Relaxed surfaces of Pd12Ag6Tl (R-3)

Miller indices refer to the conventional cell with roughly a = 12.4 Å, c = 7.0 Å. A slab's termination, or an adsorbate's site, needn't be the most stable one. Unless it was free, the lattice is the bulk crystal's, which may come from another functional.

A (0001) slab (30 Ag, 60 Pd and 5 Tl atoms), relaxed in r2SCAN:
95
Lattice="12.3105 0 0 6.1553 10.6612 0 0 0 23.6449" pbc="T T F"
Tl 12.311 7.107 7.024
Ag 3.246 0.366 7.157
Ag 8.092 0.934 7.168
Ag 10.371 2.628 7.157
Ag 2.918 3.186 7.168
Pd 10.054 5.426 7.25
Pd 14.895 5.994 7.25
Ag 7.456 6.541 7.168
Ag 4.849 7.667 7.157
Pd 11.983 9.902 7.25
Pd 12.953 1.495 7.266
Pd 5.536 2.074 7.281
Pd 7.746 3.757 7.281
Pd 12.62 4.299 7.259
Pd 5.183 4.83 7.281
Pd 9.724 8.244 7.259
Pd 14.588 8.779 7.259
Pd 7.129 9.357 7.266
Pd 16.849 10.47 7.266
Tl 0 0 9.548
Ag 4.859 0.561 9.512
Pd 9.716 1.139 9.517
Pd 2.284 1.678 9.517
Pd 7.149 2.239 9.531
Pd 11.984 2.814 9.514
Pd 4.52 3.35 9.531
Ag 9.395 3.928 9.512
Ag 14.251 4.485 9.519
Pd 6.797 5.071 9.531
Pd 11.689 5.618 9.516
Ag 4.212 6.172 9.512
Ag 9.069 6.738 9.519
Pd 13.911 7.314 9.516
Pd 6.466 7.844 9.517
Pd 11.331 8.39 9.516
Pd 16.192 8.971 9.514
Pd 8.756 9.537 9.514
Ag 13.611 10.099 9.519
Pd 1.621 0.204 11.847
Pd 6.476 0.738 11.836
Pd 11.323 1.302 11.847
Pd 3.877 1.868 11.809
Pd 8.754 2.424 11.809
Ag 13.604 2.982 11.826
Tl 6.155 3.554 11.822
Ag 11.017 4.125 11.819
Pd 3.556 4.684 11.836
Pd 8.433 5.239 11.836
Pd 13.298 5.805 11.798
Pd 5.835 6.369 11.809
Pd 10.689 6.904 11.798
Ag 15.54 7.478 11.819
Ag 8.091 8.05 11.826
Pd 12.945 8.614 11.798
Pd 5.521 9.155 11.847
Ag 10.375 9.719 11.819
Ag 15.237 10.29 11.826
Ag 3.241 0.369 14.126
Ag 8.099 0.935 14.133
Pd 12.932 1.489 14.129
Pd 5.514 2.036 14.114
Ag 10.37 2.622 14.126
Ag 2.916 3.18 14.133
Pd 7.79 3.757 14.114
Pd 12.637 4.293 14.131
Pd 5.162 4.868 14.114
Pd 10.027 5.43 14.128
Pd 14.906 5.968 14.128
Ag 7.451 6.546 14.133
Tl 12.311 7.107 14.097
Ag 4.854 7.67 14.126
Pd 9.71 8.232 14.131
Pd 14.584 8.797 14.131
Pd 7.134 9.379 14.129
Pd 11.999 9.924 14.128
Pd 16.865 10.455 14.129
Pd 9.726 1.114 16.395
Pd 2.256 1.681 16.395
Pd 7.127 2.278 16.364
Pd 12.001 2.808 16.386
Pd 4.564 3.35 16.364
Pd 6.774 5.034 16.364
Pd 11.668 5.612 16.379
Pd 13.927 7.299 16.379
Pd 6.483 7.867 16.395
Pd 11.337 8.412 16.379
Pd 16.189 8.989 16.386
Pd 8.742 9.525 16.386
Ag 4.855 0.566 16.477
Ag 9.393 3.921 16.477
Ag 14.25 4.479 16.488
Ag 4.218 6.174 16.477
Ag 9.064 6.742 16.488
Ag 13.617 10.101 16.488
Tl 0 0 16.62

A (32-51) slab (30 Ag, 60 Pd and 5 Tl atoms), relaxed in r2SCAN:
95
Lattice="7.4722 0 0 -1.6005 17.5635 0 0 0 23.65" pbc="T T F"
Tl 0.536 11.395 7.058
Ag 3.731 2.158 7.162
Ag 6.415 3.081 7.165
Ag -0.521 5.865 7.158
Ag 4.805 7.72 7.164
Pd 5.33 10.49 7.248
Pd 1.036 14.152 7.249
Ag 3.745 15.063 7.157
Ag 1.594 16.918 7.165
Pd 5.897 0.296 7.252
Pd 1.056 1.223 7.257
Pd 1.613 4.004 7.254
Pd 4.243 4.96 7.27
Pd 2.155 6.79 7.28
Pd 0.025 8.634 7.285
Pd 2.674 9.559 7.258
Pd 3.219 12.283 7.258
Pd 5.872 13.24 7.277
Pd -1.069 15.987 7.258
Pd 2.687 0.903 9.491
Pd 5.334 1.86 9.511
Pd 0.529 2.787 9.502
Ag 3.219 3.691 9.523
Pd 5.87 4.612 9.491
Ag 1.063 5.545 9.519
Pd 3.756 6.48 9.523
Pd 6.415 7.411 9.507
Ag 4.269 9.245 9.533
Pd -0.541 10.173 9.518
Pd 2.105 11.103 9.535
Ag 4.799 12.019 9.546
Pd 0.006 12.937 9.536
Ag 2.663 13.869 9.511
Pd 5.332 14.775 9.534
Pd 0.555 15.71 9.518
Pd 3.195 16.639 9.486
Tl -1.593 17.558 9.53
Ag 1.605 8.324 9.55
Ag 4.279 0.626 11.799
Pd 6.956 1.559 11.818
Ag 2.136 2.461 11.809
Pd 4.818 3.384 11.83
Pd 0.008 4.311 11.795
Pd 2.663 5.25 11.818
Tl 5.338 6.163 11.825
Pd 0.54 7.075 11.832
Pd 5.857 8.941 11.82
Ag 1.067 9.864 11.841
Pd 3.719 10.766 11.833
Pd 1.603 12.625 11.807
Pd 4.276 13.571 11.838
Ag -0.538 14.48 11.82
Ag 2.141 15.409 11.83
Pd 4.799 16.318 11.812
Pd -0.001 17.263 11.843
Pd 3.195 8.014 11.855
Ag 6.396 11.699 11.851
Ag 5.876 0.306 14.104
Pd 1.098 1.222 14.116
Pd 3.744 2.152 14.132
Ag 6.406 3.08 14.117
Ag 1.598 4.001 14.1
Pd 4.26 4.914 14.143
Pd 6.919 5.846 14.127
Ag 2.14 6.78 14.131
Ag -0.016 8.634 14.127
Pd 2.674 9.539 14.148
Pd 5.341 10.466 14.139
Tl 3.195 12.331 14.12
Pd 1.047 14.179 14.132
Pd 3.742 15.114 14.116
Ag -1.06 16.019 14.139
Pd 1.597 16.952 14.114
Pd 4.805 7.714 14.159
Pd 0.516 11.422 14.159
Pd 5.879 13.25 14.164
Pd 7.456 0.042 16.392
Pd 5.345 1.835 16.402
Pd 0.529 2.766 16.392
Pd 3.178 3.691 16.365
Pd 1.048 5.535 16.37
Pd 6.432 7.366 16.38
Pd 1.59 8.322 16.396
Pd 2.147 11.102 16.393
Pd 4.778 12.029 16.398
Pd 2.672 13.901 16.392
Pd 0.567 15.736 16.401
Pd 3.202 16.648 16.373
Ag 5.87 4.605 16.486
Ag 3.724 6.46 16.492
Ag 4.261 9.244 16.485
Ag -0.528 10.167 16.488
Ag 0.008 12.97 16.485
Ag 5.329 14.826 16.493
Tl 2.667 0.93 16.592

A (21-31) slab (18 Ag, 36 Pd and 3 Tl atoms), relaxed in r2SCAN:
57
Lattice="7.4722 0 0 0.5341 11.6319 0 0 0 24.6427" pbc="T T F"
Ag 4.239 9.159 7.292
Pd 6.93 10.087 7.49
Ag 4.261 0.229 7.721
Pd 2.085 10.966 7.671
Pd 6.942 1.112 8.027
Ag 2.127 2.023 8.075
Pd 4.824 2.883 8.367
Pd 7.473 3.784 8.528
Tl 5.355 5.616 8.645
Pd 2.662 4.692 8.688
Pd 0.569 6.431 9.026
Pd 3.23 7.355 9.206
Pd 5.888 8.272 9.325
Ag 1.109 9.138 9.484
Pd 3.718 10.108 9.776
Ag 6.392 11.011 9.972
Pd 1.069 0.303 10.146
Pd 3.74 1.236 10.315
Ag 6.398 2.117 10.543
Ag 1.603 3.02 10.698
Pd 4.272 3.94 10.845
Pd 6.919 4.837 11.063
Ag 2.138 5.737 11.234
Pd 4.83 6.643 11.376
Ag 7.472 7.545 11.551
Pd 2.67 8.429 11.765
Pd 5.345 9.343 11.923
Pd 0.535 10.267 12.116
Tl 3.203 11.166 12.321
Pd 5.336 0.434 12.527
Pd 0.527 1.357 12.72
Pd 3.201 2.271 12.878
Ag 5.871 3.156 13.092
Pd 1.042 4.057 13.266
Ag 3.733 4.964 13.409
Pd 6.425 5.863 13.58
Pd 1.599 6.76 13.797
Ag 4.268 7.68 13.945
Ag 6.946 8.584 14.1
Pd 2.132 9.465 14.328
Pd 4.802 10.398 14.497
Ag 7.486 11.321 14.67
Pd 2.153 0.592 14.867
Ag 4.762 1.563 15.159
Pd 7.455 2.428 15.318
Pd 2.641 3.345 15.437
Pd 5.302 4.27 15.617
Tl 0.517 5.085 15.998
Pd 3.21 6.009 15.954
Pd 5.871 6.916 16.115
Pd 1.048 7.818 16.275
Ag 3.744 8.677 16.567
Pd 6.402 9.589 16.616
Ag 1.61 10.472 16.922
Pd 4.32 11.367 16.972
Pd 6.414 0.614 17.153
Ag 1.633 1.541 17.35

A (01-12) slab (24 Ag, 48 Pd and 4 Tl atoms), relaxed in r2SCAN:
76
Lattice="7.4722 0 0 0 12.3105 0 0 0 27.3759" pbc="T T F"
Pd 2.84 6.731 7.407
Ag 3.274 1.97 7.465
Ag 3.763 9.384 7.633
Pd 4.337 4.554 7.879
Pd 4.839 12.008 8.001
Pd 5.379 7.142 8.157
Pd 5.891 2.267 8.289
Ag 6.989 4.863 8.511
Pd 6.417 9.728 8.454
Tl 0.068 12.306 8.548
Ag 0.585 7.469 8.814
Pd 1.068 2.568 9.084
Pd 1.574 10.037 9.255
Pd 2.109 5.113 9.444
Pd 2.643 0.29 9.575
Pd 3.186 7.782 9.85
Ag 3.73 2.909 10.016
Ag 4.262 10.379 10.176
Pd 4.824 5.527 10.358
Pd 5.34 0.636 10.505
Ag 5.895 8.114 10.667
Ag 6.423 3.255 10.828
Pd 6.964 10.719 11.001
Pd 0.007 5.856 11.154
Pd 0.521 0.979 11.326
Pd 1.069 8.433 11.506
Pd 1.59 3.551 11.697
Ag 2.12 11.01 11.869
Tl 2.655 6.139 12.056
Ag 3.197 1.274 12.213
Pd 3.743 8.741 12.422
Pd 4.264 3.877 12.591
Pd 4.815 11.33 12.727
Pd 5.354 6.482 12.897
Pd 5.864 1.628 13.049
Ag 6.412 9.087 13.252
Ag 6.946 4.227 13.431
Pd 0.012 11.679 13.582
Pd 0.522 6.787 13.794
Ag 1.061 1.928 13.945
Ag 1.594 9.379 14.124
Pd 2.143 4.528 14.327
Pd 2.652 11.983 14.479
Pd 3.191 7.136 14.649
Pd 3.743 2.279 14.785
Pd 4.263 9.724 14.954
Ag 4.809 4.882 15.163
Tl 5.351 0.016 15.32
Ag 5.886 7.455 15.507
Pd 6.416 2.604 15.679
Pd 6.937 10.033 15.87
Pd 0.013 5.177 16.05
Pd 0.527 0.299 16.222
Pd 1.042 7.747 16.375
Ag 1.583 2.9 16.548
Ag 2.112 10.352 16.709
Pd 2.666 5.519 16.871
Pd 3.182 0.628 17.018
Ag 3.744 8.087 17.2
Ag 4.276 3.246 17.36
Pd 4.82 10.684 17.526
Pd 5.363 5.866 17.801
Pd 5.898 1.042 17.932
Pd 6.432 8.428 18.12
Pd 6.939 3.587 18.292
Ag 7.421 10.997 18.562
Tl 0.466 6.16 18.828
Ag 1.017 1.293 18.865
Pd 1.589 8.737 18.921
Pd 2.115 3.888 19.087
Pd 2.628 11.324 19.219
Pd 3.167 6.457 19.375
Pd 3.669 1.601 19.497
Ag 4.244 9.082 19.743
Ag 4.732 4.186 19.91
Pd 5.166 11.734 19.969
